Relaxed surfaces of TiO2 (C2/m)

Miller indices refer to the conventional cell with roughly a = 14.1 Å, b = 3.0 Å, c = 4.7 Å, beta = 92.0°. A slab's termination, or an adsorbate's site, needn't be the most stable one. Unless it was free, the lattice is the bulk crystal's, which may come from another functional.

A (201) slab with H added as an adsorbate (HO24Ti12, net moment 1 μB), relaxed in r2SCAN+U with the first 12 atoms held:
37
Lattice="5.9513 0 0 1.4878 8.6095 0 0 0 22.4371" pbc="T T F"
O 1.481 8.345 6.037
O 4.457 8.344 6.038
Ti 2.969 8.235 7.09
Ti 5.945 8.235 7.09
O 2.968 6.157 7.288
O 5.944 6.156 7.289
O 1.485 1.513 7.692
O 4.46 1.512 7.693
O 1.483 3.901 8.2
O 4.459 3.901 8.201
Ti 2.976 2.658 8.313
Ti 5.952 2.659 8.314
Ti 1.484 5.997 8.454
Ti 4.459 6.001 8.455
O 1.477 7.808 8.526
O 4.453 7.811 8.527
O 2.968 5.701 9.863
O 5.943 5.707 9.863
O 2.919 2.317 10.077
O 5.999 2.313 10.076
Ti 4.457 2.091 11.408
O 1.488 0.158 11.451
Ti 1.484 2.139 11.546
O 4.464 0.163 11.553
Ti 2.975 5.381 11.627
Ti 5.933 5.41 11.629
O 1.476 4.116 11.777
O 4.456 4.118 11.76
O 1.481 6.5 12.243
O 4.452 6.51 12.243
O 2.903 1.82 12.729
O 6.019 1.821 12.722
Ti 1.555 8.464 12.736
Ti 4.383 8.473 12.783
O 2.97 8.233 13.921
O 5.954 8.267 14.031
H 5.98 8.099 14.974
